Relaxed surfaces of ScHf5N5 (C2/m)

Miller indices refer to the conventional cell with roughly a = 10.1 Å, b = 4.5 Å, c = 6.4 Å, beta = 108.6°. A slab's termination, or an adsorbate's site, needn't be the most stable one. Unless it was free, the lattice is the bulk crystal's, which may come from another functional.

A (010) slab (20 Hf, 20 N and 4 Sc atoms), relaxed in RPBE:
44
Lattice="6.4359 0 0 -3.173 9.6653 0 0 0 21.8742" pbc="T T F"
N 4.828 1.652 7.417
N 1.631 4.833 7.422
N -1.565 8.013 7.417
N 1.622 1.65 7.467
N 1.641 8.016 7.467
Sc 0 0 7.583
Hf 3.218 0 7.6
Hf 0.06 3.17 7.588
Hf 3.197 3.162 7.614
Hf 0.066 6.503 7.614
Hf 3.203 6.496 7.588
N 0 0 9.797
Hf 1.618 1.617 9.823
Hf 4.846 1.602 9.825
N 0.03 3.181 9.755
N 3.224 3.236 9.777
Hf -1.586 4.833 9.764
Sc 1.631 4.833 9.809
N 0.039 6.43 9.777
N 3.233 6.484 9.755
Hf 1.645 8.049 9.823
Hf -1.583 8.063 9.825
Hf 3.221 3.231 12.049
Hf 0.042 6.435 12.049
Sc 0 0 12.065
Hf 3.218 0 12.11
N 4.843 1.597 12.098
N 1.602 1.651 12.119
Hf 0.013 3.216 12.051
N 1.631 4.833 12.077
Hf 3.25 6.449 12.051
N 1.661 8.014 12.119
N -1.58 8.068 12.098
Hf 1.571 1.663 14.286
Hf 4.871 1.671 14.26
Hf -1.586 4.833 14.274
Sc 1.631 4.833 14.292
Hf -1.608 7.995 14.26
Hf 1.691 8.002 14.286
N 0.01 3.183 14.407
N 3.253 6.482 14.407
N 0 0 14.452
N 3.239 3.181 14.457
N 0.024 6.485 14.457

A (010) slab with H added as an adsorbate (1 H, 20 Hf, 20 N and 4 Sc atoms), relaxed in RPBE with the first 22 atoms held:
45
Lattice="6.4359 0 0 -3.173 9.6653 0 0 0 21.8742" pbc="T T F"
N 1.622 1.65 6.217
N 4.828 1.652 6.167
N 1.631 4.833 6.172
N -1.565 8.013 6.167
N 1.641 8.016 6.217
Sc 0 0 6.333
Hf 0.06 3.17 6.338
Hf 3.203 6.496 6.338
Hf 3.218 0 6.35
Hf 3.197 3.162 6.364
Hf 0.066 6.503 6.364
N 0 0 8.547
N 0.03 3.181 8.505
N 3.224 3.236 8.527
Hf -1.586 4.833 8.514
N 0.039 6.43 8.527
N 3.233 6.484 8.505
Hf 1.618 1.617 8.573
Hf 4.846 1.602 8.575
Sc 1.631 4.833 8.559
Hf 1.645 8.049 8.573
Hf -1.583 8.063 8.575
Sc 0.005 0.002 10.807
N 4.844 1.598 10.836
Hf 0.028 3.221 10.794
Hf 3.206 3.222 10.792
N 1.638 4.832 10.833
Hf 0.035 6.44 10.806
Hf 3.266 6.451 10.801
Hf 3.195 0.002 10.852
N 1.601 1.656 10.881
N 1.663 8.023 10.863
N -1.576 8.065 10.865
Hf 4.878 1.719 12.968
Sc 1.639 4.816 13.043
Hf -1.57 4.889 13.011
Hf 1.706 7.98 12.999
N 6.315 0.01 13.134
Hf 1.581 1.588 13.089
N 0.024 3.182 13.147
Hf -1.591 8.091 13.066
N 3.243 3.169 13.209
N 0.03 6.501 13.227
N 3.273 6.497 13.155
H 2.167 0.02 14.367

A (010) slab with H added as an adsorbate (1 H, 20 Hf, 20 N and 4 Sc atoms), relaxed in RPBE with the first 22 atoms held:
45
Lattice="6.4359 0 0 -3.173 9.6653 0 0 0 21.8742" pbc="T T F"
N 1.622 1.65 6.217
N 4.828 1.652 6.167
N 1.631 4.833 6.172
N -1.565 8.013 6.167
N 1.641 8.016 6.217
Sc 0 0 6.333
Hf 0.06 3.17 6.338
Hf 3.203 6.496 6.338
Hf 3.218 0 6.35
Hf 3.197 3.162 6.364
Hf 0.066 6.503 6.364
N 0 0 8.547
N 0.03 3.181 8.505
N 3.224 3.236 8.527
Hf -1.586 4.833 8.514
N 0.039 6.43 8.527
N 3.233 6.484 8.505
Hf 1.618 1.617 8.573
Hf 4.846 1.602 8.575
Sc 1.631 4.833 8.559
Hf 1.645 8.049 8.573
Hf -1.583 8.063 8.575
Sc 0 0 10.809
Hf 0.029 3.205 10.793
Hf 3.213 3.217 10.792
N 1.632 4.833 10.841
Hf 0.05 6.448 10.792
Hf 3.233 6.46 10.793
Hf 3.218 0 10.856
N 1.602 1.649 10.86
N 4.845 1.611 10.852
N 1.66 8.016 10.86
N -1.582 8.055 10.852
Hf 1.569 1.658 13.024
Hf 4.874 1.673 13.006
Hf -1.611 7.993 13.006
Hf 1.694 8.007 13.024
N 0.016 3.183 13.123
Sc 1.632 4.833 13.056
N 3.246 6.483 13.123
N 0 0 13.205
N 3.234 3.17 13.171
N 0.029 6.496 13.172
Hf -1.586 4.834 13.254
H 4.847 4.832 15.153

A (010) slab with OH added as an adsorbate (1 H, 20 Hf, 20 N, 1 O and 4 Sc atoms), relaxed in RPBE with the first 22 atoms held:
46
Lattice="6.4359 0 0 -3.173 9.6653 0 0 0 21.8742" pbc="T T F"
N 1.622 1.65 6.217
N 4.828 1.652 6.167
N 1.631 4.833 6.172
N -1.565 8.013 6.167
N 1.641 8.016 6.217
Sc 0 0 6.333
Hf 0.06 3.17 6.338
Hf 3.203 6.496 6.338
Hf 3.218 0 6.35
Hf 3.197 3.162 6.364
Hf 0.066 6.503 6.364
N 0 0 8.547
N 0.03 3.181 8.505
N 3.224 3.236 8.527
Hf -1.586 4.833 8.514
N 0.039 6.43 8.527
N 3.233 6.484 8.505
Hf 1.618 1.617 8.573
Hf 4.846 1.602 8.575
Sc 1.631 4.833 8.559
Hf 1.645 8.049 8.573
Hf -1.583 8.063 8.575
N 4.841 1.585 10.833
Hf 0.016 3.202 10.774
Hf 3.221 3.223 10.788
N 1.629 4.832 10.815
Hf 0.055 6.453 10.786
Hf 3.236 6.473 10.815
Sc 3.258 9.647 10.825
N 1.602 1.639 10.859
N 1.661 8.023 10.899
N -1.587 8.065 10.883
Hf 0.046 9.645 10.892
Hf 1.557 1.685 13.005
Hf 4.871 1.695 12.976
Sc 1.633 4.823 13.014
Hf 4.839 4.808 12.976
N 0.006 3.204 13.121
N 0.014 6.364 13.054
Hf -1.559 7.995 13.111
Hf 1.632 8.002 13.134
N 0.001 0.011 13.234
N 3.235 3.191 13.211
N 3.25 6.499 13.161
O 0.04 8.413 14.679
H 0.032 9.342 14.976

A (010) slab with OH added as an adsorbate (1 H, 20 Hf, 20 N, 1 O and 4 Sc atoms), relaxed in RPBE with the first 22 atoms held:
46
Lattice="6.4359 0 0 -3.173 9.6653 0 0 0 21.8742" pbc="T T F"
N 1.622 1.65 6.217
N 4.828 1.652 6.167
N 1.631 4.833 6.172
N -1.565 8.013 6.167
N 1.641 8.016 6.217
Sc 0 0 6.333
Hf 0.06 3.17 6.338
Hf 3.203 6.496 6.338
Hf 3.218 0 6.35
Hf 3.197 3.162 6.364
Hf 0.066 6.503 6.364
N 0 0 8.547
N 0.03 3.181 8.505
N 3.224 3.236 8.527
Hf -1.586 4.833 8.514
N 0.039 6.43 8.527
N 3.233 6.484 8.505
Hf 1.618 1.617 8.573
Hf 4.846 1.602 8.575
Sc 1.631 4.833 8.559
Hf 1.645 8.049 8.573
Hf -1.583 8.063 8.575
N 4.847 1.589 10.844
Hf 0.013 3.215 10.786
Hf 3.227 3.227 10.794
N 1.629 4.831 10.821
Hf 0.062 6.449 10.797
Hf 3.218 6.46 10.799
N -1.583 8.066 10.845
Sc 3.251 9.647 10.811
N 1.604 1.641 10.859
N 1.654 8.015 10.882
Hf 0.077 9.64 10.895
Hf 1.564 1.67 12.996
Hf 4.884 1.682 12.991
Sc 1.628 4.82 13.032
Hf 4.837 4.806 12.993
Hf -1.629 7.963 12.974
N 0.01 3.187 13.142
N 3.25 6.463 13.144
N 0.048 0.009 13.157
N 3.24 3.167 13.226
N 0.001 6.462 13.174
Hf 1.685 7.991 13.272
O 1.418 8.47 15.221
H 0.774 8.126 15.853

A (110) slab (30 Hf, 30 N and 6 Sc atoms), relaxed in r2SCAN+rVV10:
66
Lattice="5.5176 0 0 1.8109 12.1479 0 0 0 27.2651" pbc="T T F"
N 1.152 0.332 7.668
Hf 1.793 2.134 8.281
Hf 0.977 5.242 8.306
Hf 5.537 8.317 8.33
Hf 4.515 11.377 8.263
N 1.791 7.164 8.843
N 3.623 1.117 8.878
N 2.698 4.154 8.875
N 6.398 10.136 8.876
Sc 7.296 12.123 9.412
Hf 4.549 3.051 9.467
Sc 3.629 6.066 9.526
Hf 2.74 9.076 9.48
N 0.896 1.914 10.188
N 5.531 4.975 10.208
N 4.599 7.999 10.207
N 3.672 11.063 10.205
Hf 2.747 0.814 10.946
Hf 1.784 3.874 10.939
Hf 6.396 6.87 10.922
Hf 5.459 9.949 10.936
N 2.746 5.787 11.585
N 6.41 11.867 11.575
Hf 5.524 1.625 12.268
Hf 4.598 4.698 12.264
Hf 3.675 7.706 12.265
Hf 2.735 10.779 12.264
N 1.79 0.515 12.958
N 0.889 3.58 12.974
N 5.462 6.593 12.959
N 4.549 9.663 12.979
Hf 2.735 2.471 13.633
Sc 1.812 5.51 13.628
Hf 6.399 8.545 13.633
Sc 5.469 11.58 13.637
N 4.582 1.362 14.291
N 3.68 4.426 14.308
N 2.732 7.426 14.286
N 1.819 10.496 14.306
Hf 0.872 0.243 15.001
Hf 5.464 3.317 14.997
Hf 4.546 6.31 15.002
Hf 3.606 9.383 15
N 0.871 5.222 15.69
N 4.535 11.302 15.68
Hf 3.686 1.068 16.326
Hf 2.723 4.128 16.319
Hf 1.822 7.141 16.329
Hf 6.402 10.22 16.344
N 4.574 3.027 17.077
N 3.609 6.026 17.06
N 2.682 9.09 17.059
N 7.268 12.114 17.057
Sc 3.652 11.023 17.74
Hf 0.921 1.89 17.798
Hf 4.541 8.014 17.785
Sc 5.502 4.966 17.853
N 2.772 0.788 18.391
N 1.847 3.825 18.388
N 6.401 6.953 18.389
N 5.49 9.925 18.422
Hf 1.744 8.772 18.936
Hf 3.677 2.807 18.984
Hf 2.766 5.712 19.002
Hf 6.304 11.847 18.959
N 4.318 4.609 19.597

A (021) slab (25 Hf, 25 N and 5 Sc atoms), relaxed in r2SCAN+rVV10 with the first 20 atoms held:
55
Lattice="7.0936 0 0 2.837 9.12 0 0 0 25.5866" pbc="T T F"
Sc 4.244 4.223 11.033
N 9.209 8.783 11.033
Hf 6.348 1.896 11.38
N 4.217 6.456 11.379
N 6.361 4.106 11.736
Hf 4.236 8.64 11.733
Hf 6.365 6.335 12.092
N 6.37 8.563 12.448
Hf 1.401 4.03 12.451
Hf 3.546 1.654 12.804
N 8.513 6.213 12.805
N 3.522 3.886 13.151
Sc 8.487 8.446 13.151
N 5.624 1.559 13.497
Hf 3.498 6.119 13.498
Hf 5.643 3.743 13.851
N 3.511 8.329 13.854
Hf 0.678 1.438 14.21
N 7.777 3.666 14.566
Hf 5.644 8.253 14.569
N 7.963 5.121 7.723
Hf 8.034 7.167 7.826
N 5.122 0.174 8.235
Hf 2.794 4.705 8.315
N 2.922 6.926 8.533
Hf 4.976 2.24 8.644
N 4.937 4.578 8.899
Sc 0.04 0.04 9.011
N 7.042 2.261 9.251
Hf 4.897 6.786 9.317
Hf 7.036 4.431 9.455
N 4.931 9.006 9.647
Hf 2.105 2.083 9.925
Hf 7.059 8.828 10.208
N 2.109 4.353 10.297
N 4.264 1.961 10.642
Hf 2.134 6.578 10.715
N 2.848 1.322 14.914
Hf 7.783 5.916 14.918
Sc 2.825 3.575 15.226
N 7.792 8.137 15.305
Hf 4.922 1.206 15.626
N 2.799 5.777 15.623
N 4.921 3.42 16.002
Hf 2.884 7.951 15.981
Hf 4.996 5.693 16.46
Hf 7.111 3.454 16.639
N 4.947 7.919 16.707
Hf 2.08 1.018 16.899
N 7.131 5.565 17.093
N 2.092 3.243 17.371
Sc 7.029 7.887 17.351
N 4.034 0.948 17.647
Hf 2.089 5.417 17.615
Hf 4.147 2.989 17.934

A (11-1) slab (30 Hf, 30 N and 6 Sc atoms), relaxed in r2SCAN+rVV10:
66
Lattice="5.5176 0 0 -1.9009 13.7185 0 0 0 25.8609" pbc="T T F"
Sc 3.615 13.62 7.64
Hf 2.727 1.477 8.208
Hf -0.909 8.301 8.281
N 2.77 11.805 8.3
N 0.934 4.786 8.362
Hf 0.025 2.997 8.652
Hf 1.819 9.941 8.742
N -0.094 13.28 8.725
N 3.789 6.463 8.785
Hf 2.806 4.55 9.078
N 4.548 0.979 9.287
N 0.844 7.934 9.325
Hf -0.938 11.267 9.279
Hf 0.024 5.915 9.834
N 1.825 2.455 9.893
N 3.637 9.302 9.92
Hf 1.675 12.788 9.874
Hf 0.897 0.546 10.535
N 4.609 3.952 10.478
Hf 2.717 7.397 10.484
N 0.911 10.771 10.536
Sc 3.659 1.992 11.094
Sc -0.056 8.849 11.166
N 2.732 0.047 11.749
Hf 0.896 3.411 11.702
N 4.536 6.892 11.743
Hf 2.7 10.256 11.747
N -0.006 1.535 12.335
Hf 3.676 4.926 12.283
Hf -0.036 11.778 12.336
N 1.818 8.37 12.356
N 2.735 2.986 12.886
Hf 0.879 6.403 12.93
Hf 2.687 13.262 12.93
N -0.977 9.82 12.975
Hf 1.794 1.028 13.525
N -0.06 4.436 13.505
N 1.764 11.271 13.526
Hf 3.6 7.879 13.578
Hf 4.576 2.549 14.114
N 2.74 5.914 14.118
N -0.974 12.758 14.112
Hf 0.862 9.395 14.159
Sc 1.814 3.956 14.695
Sc 3.617 10.814 14.767
N 0.847 2.035 15.325
Hf 0.861 12.26 15.326
Hf 4.559 5.409 15.377
N 2.667 8.854 15.382
N 3.639 3.504 15.941
Hf 0.083 0.018 15.987
Hf 1.734 6.891 16.027
N -0.067 10.351 15.968
N 0.914 4.872 16.536
Hf 2.697 1.538 16.582
N 2.727 11.826 16.574
Hf -1.048 8.255 16.783
Hf -0.061 2.865 17.119
N 3.487 6.343 17.076
N -0.049 13.245 17.136
Hf 1.734 9.809 17.209
N 0.824 8.019 17.499
N 4.506 1.001 17.561
Hf 2.667 4.504 17.58
Hf -0.969 11.328 17.653
Sc 1.759 12.904 18.221

A (201) slab (20 Hf, 20 N and 4 Sc atoms), relaxed in r2SCAN+rVV10 with the first 17 atoms held:
44
Lattice="4.5255 0 0 -2.2627 9.2792 0 0 0 27.5134" pbc="T T F"
N 2.263 8.747 11.301
Hf 0 8.772 11.311
Hf 0 1.644 11.826
N 2.263 1.644 11.824
N 0 3.831 12.394
Sc 2.263 3.831 12.394
Hf 0 6.018 12.962
N 2.263 6.018 12.965
N 0 8.194 13.488
Hf 2.263 8.17 13.477
Hf 2.263 1.107 14.026
Hf 0 3.324 14.574
N 2.263 3.299 14.564
N 0 5.475 15.087
Hf 2.263 5.475 15.089
Sc 0 7.662 15.657
N 2.263 7.662 15.657
Hf -0.001 3.005 7.587
N 0 4.991 7.96
Hf 2.263 5.004 8.217
N 2.263 7.132 8.506
Hf 0 7.091 8.699
N -0.001 9.261 9.135
Sc 2.262 9.186 9.162
Hf 2.263 2.137 9.635
N 0 2.166 9.629
Hf 0 4.354 10.238
N 2.262 4.353 10.275
Hf 2.262 6.554 10.789
Hf 0 0.573 16.164
N 2.263 0.557 16.254
N 0 2.707 16.732
Hf 2.262 2.757 16.711
Hf 0 4.876 17.233
N 0 7.138 17.934
Hf 2.262 7.198 17.934
N 0 0.041 18.329
Hf 2.263 0.101 18.298
Sc 0 2.198 18.839
N 2.262 2.14 18.962
Hf 2.263 4.278 19.338
N -0.001 4.33 19.521
Hf 0 6.313 19.887
N 2.263 6.356 19.981

A (110) slab (15 Hf, 15 N and 3 Sc atoms), relaxed in r2SCAN+rVV10 with the first 11 atoms held:
33
Lattice="5.5176 0 0 -1.8533 6.074 0 0 0 26.5751" pbc="T T F"
N 2.736 5.791 11.588
Hf 0.009 1.629 12.278
Hf -0.927 4.7 12.279
N 1.806 0.522 12.941
N 0.895 3.586 12.952
Hf 2.735 2.471 13.633
Sc 1.808 5.508 13.633
N 4.575 1.355 14.313
N 3.664 4.419 14.324
Hf 0.879 0.241 14.986
Hf -0.056 3.313 14.987
N 1.168 0.337 7.674
Hf 1.803 2.148 8.286
Hf 0.865 5.289 8.263
N 3.635 1.11 8.89
N 2.734 4.095 8.9
Sc 3.639 6.053 9.402
Hf 4.546 3.024 9.49
N 0.912 1.917 10.199
N 0.006 4.978 10.201
Hf 2.752 0.799 10.949
Hf 1.804 3.877 10.932
N 0.873 5.222 15.676
Hf 3.677 1.069 16.334
Hf 2.737 4.135 16.344
N 3.605 6.036 17.036
N 4.559 3.019 17.051
Sc -0.011 4.954 17.743
Hf 0.881 1.912 17.804
N 2.758 0.82 18.42
N 1.821 3.844 18.423
Hf 3.613 2.721 18.929
Hf 2.666 5.755 18.947

A (001) slab (20 Hf, 20 N and 4 Sc atoms), relaxed in r2SCAN+rVV10:
44
Lattice="5.5176 0 0 -1.8058 8.2548 0 0 0 27.0331" pbc="T T F"
Hf -1.035 7.893 7.659
N 4.661 0.434 8.52
Hf 0.102 2.572 8.624
N 0.896 4.539 8.565
Hf 1.824 6.455 8.561
Hf 2.889 1.244 9.489
N 3.799 3.246 9.519
Hf -0.872 5.306 9.538
N 0.032 7.433 9.457
N 0.955 2.084 10.477
Sc 1.924 4.09 10.513
N 2.75 6.174 10.471
Sc -1.784 8.245 10.552
N 3.651 0.825 11.461
N 0.007 4.97 11.489
Hf 0.906 7.026 11.454
Hf 4.635 2.884 11.574
Hf 1.858 1.659 12.498
N 2.79 3.726 12.509
Hf 3.718 5.761 12.501
N -0.897 7.824 12.524
Hf 4.574 0.398 13.517
Hf 0.946 4.563 13.516
N 2.73 1.235 14.524
Hf 3.662 3.302 14.535
N -0.906 5.391 14.509
Hf -0.003 7.454 14.532
Hf 0.885 2.077 15.459
N 3.707 8.245 15.544
N 1.869 4.136 15.572
Hf 2.808 6.19 15.579
Sc 3.596 0.87 16.521
Sc -0.019 4.97 16.481
N 4.565 2.877 16.556
N 0.965 7.042 16.562
N 1.721 1.715 17.514
Hf 2.631 3.717 17.544
Hf -0.931 7.91 17.495
N 3.682 5.782 17.577
Hf -0.1 2.389 18.409
N 4.625 0.422 18.468
N 0.859 4.526 18.513
Hf 1.891 6.761 18.472
Hf -0.769 5.323 19.374

A (021) slab (50 Hf, 50 N and 10 Sc atoms), relaxed in r2SCAN+rVV10:
110
Lattice="9.5511 0 0 -4.2141 13.547 0 0 0 25.5895" pbc="T T F"
Hf 7.187 1.295 7.57
N -0.442 1.925 7.889
Hf 3.308 5.394 8
N -2.439 8.804 8.032
Hf 1.164 12.207 8.039
N 3.281 12.84 8.188
Hf 1.501 2.673 8.301
N 5.288 5.915 8.302
Hf -0.574 9.463 8.289
Sc 7.331 6.795 8.545
N 1.665 10.165 8.538
N 3.677 3.417 8.574
Sc -4.18 13.512 8.678
N 2.13 0.743 8.922
N 0.025 7.505 8.893
Hf 5.862 4.026 8.993
Hf 3.719 10.908 9
Hf 4.189 1.372 9.228
N 7.948 4.769 9.289
Hf 2.011 8.149 9.292
N 5.863 11.501 9.288
Hf 0.483 5.417 9.492
Hf -1.572 12.199 9.533
Hf 6.399 9.464 9.833
Hf 8.458 2.67 9.918
N 2.678 6.03 9.922
N 0.558 12.816 9.989
N 1.04 3.295 10.287
Hf 4.788 6.659 10.321
N -1.073 10.068 10.298
Hf 2.689 13.48 10.344
N 6.884 7.365 10.623
N 9.042 0.583 10.716
Sc 3.172 3.972 10.717
Sc 1.063 10.762 10.72
N 5.314 4.674 11.031
Hf -0.539 8.031 11.048
N 3.22 11.45 11.032
Hf 1.583 1.283 11.069
N 3.701 1.916 11.381
Hf 7.403 5.298 11.393
N 1.594 8.695 11.375
Hf 5.314 12.081 11.421
Hf 3.743 9.347 11.706
Hf 5.839 2.59 11.755
N 7.972 3.227 12.087
Hf 2.151 6.624 12.054
N 5.863 10.007 12.059
Hf 0.047 13.416 12.084
Hf 0.516 3.874 12.421
N 4.249 7.257 12.424
Hf -1.592 10.654 12.44
N 6.36 0.485 12.454
Sc 8.482 1.183 12.814
N 2.65 4.565 12.795
Sc 6.369 7.947 12.775
N 0.543 11.338 12.795
N -1.061 8.645 13.135
Hf 2.678 12.023 13.15
N 1.051 1.873 13.165
Hf 4.783 5.256 13.169
Hf 3.149 2.506 13.536
N 6.878 5.903 13.503
Hf 1.038 9.261 13.506
N 4.774 12.67 13.53
Hf -0.539 6.54 13.834
Hf -2.657 13.33 13.884
N 3.706 0.435 14.215
Hf 7.448 3.832 14.196
N 1.598 7.214 14.209
Hf 5.322 10.596 14.169
Hf 5.839 1.099 14.541
Hf 3.717 7.847 14.52
N -0.014 4.456 14.559
N -2.134 11.227 14.557
Sc 2.128 5.158 14.872
N 5.809 8.547 14.874
Sc 0.022 11.915 14.869
N 7.967 1.765 14.967
Hf -1.603 9.197 15.246
Hf 0.512 2.471 15.269
N 4.26 5.835 15.303
N 2.159 12.609 15.291
N 0.528 9.861 15.601
N 2.622 3.1 15.668
Hf 6.393 6.46 15.672
Hf 4.237 13.213 15.757
Hf 4.817 3.713 16.097
Hf 2.657 10.478 16.057
Hf 3.289 0.981 16.297
N 6.902 4.361 16.3
N 4.774 11.176 16.301
Hf 1.111 7.758 16.362
Hf -0.563 5.104 16.597
Hf -2.633 11.769 16.589
N 5.275 1.625 16.696
N 3.17 8.387 16.668
Sc 5.265 9.165 16.911
Sc 7.52 2.335 17.045
N 1.623 5.713 17.016
N -0.579 12.512 17.052
N 0.012 3.215 17.287
Hf 3.799 6.457 17.289
Hf 1.659 13.214 17.301
N -2.195 9.837 17.401
N 7.739 0.326 17.558
Hf 1.992 3.736 17.59
Hf -0.078 10.47 17.55
N 5.741 7.205 17.701
Hf -1.887 7.835 18.019
